Tetragonal LaAlTa2O8 from first principles

This crystal was modelled from LuTaO4 (I41/a; itself a constructed crystal) by replacing 50% of the Lu by Y in an ordered pattern, then replacing Lu by Al, then replacing Y by La.

Method
Structure relaxed by r2SCAN in the program VASP. Also run on that structure: the hybrid HSE06 (VASP). Relaxed separately: PBEsol (VASP) and the machine-learned potential SevenNet-l3i5.

Computing times, on virtual CPUs of a shared AMD EPYC server
Method | k-points | One run
r2SCAN (VASP) | 9×9×9 | not given
r2SCAN (GPAW) | 9×9×9 | 49 min on 8 CPUs
PBEsol (VASP) | 9×9×9 | not given
TPSS (VASP) | 9×9×9 | not given
mBEEF (VASP) | 9×9×9 | not given
B3LYP (VASP) | 3×3×3 | not given
HSE06 (VASP) | 3×3×3 | not given
HSE06+BSE (VASP) | 6×6×6 | not given
SevenNet-l3i5 | n/a | under 1 s on 1 CPU
One run is the wall time to compute the 12-atom cell from scratch, at fixed geometry with those k-points, plus any analysis of its bands, orbitals and charges, which differs between methods. Semilocal runs correct the energies, forces and stresses of B3LYP (VASP) and HSE06 (VASP) for a coarse k-mesh, and a single run's time leaves them out. The time of a method with +BSE in its name includes its semilocal bands and screening, but not the run whose gap it borrows.

A machine-learned potential finds that this structure, once disturbed, distorts and gains at least 60 meV per atom. The HSE06 k-mesh is coarse, which can put its gap about 0.05 eV off.

Structure
The crystal is tetragonal (I-4). Its primitive cell in extended XYZ format, in Å:
12
Lattice="-2.5322 2.5322 5.4229 2.5322 -2.5322 5.4229 2.5322 2.5322 -5.4229" pbc="T T T"
O 1.256 1.483 4.662
O 1.133 -0.753 3.701
O 1.779 1.4 1.722
O 1.483 -1.256 6.184
O 1.276 1.05 -0.761
O 1.4 3.285 -1.722
O 0.753 1.133 7.145
O 1.05 3.788 0.761
La 0 2.532 2.711
Al 0 0 0
Ta 2.532 0 2.711
Ta 0 0 5.423

La has 8 O at 2.33 to 2.55 Å; Al has 4 O at 1.82 Å.

Properties
Property | r2SCAN | HSE06 | PBEsol | SevenNet-l3i5
Band gap (eV) | 3.59 | 4.65 | 3.11 | n/a
Formation energy (eV/atom) | −3.210 | n/a | −3.009 | n/a
Volume per atom (Å³) | 11.59 | n/a | 11.42 | 11.92
Harmonic-mean electron mass (m_e) | 1.636 | n/a | 1.752 | n/a
Harmonic-mean hole mass (m_e) | 1.59 | n/a | 1.54 | n/a

In r2SCAN the gap is indirect; the valence edge is mainly O p; the conduction edge is mainly Ta d.

Stability
At 0 K, SevenNet-l3i5 finds a vibration that is very soft or unstable.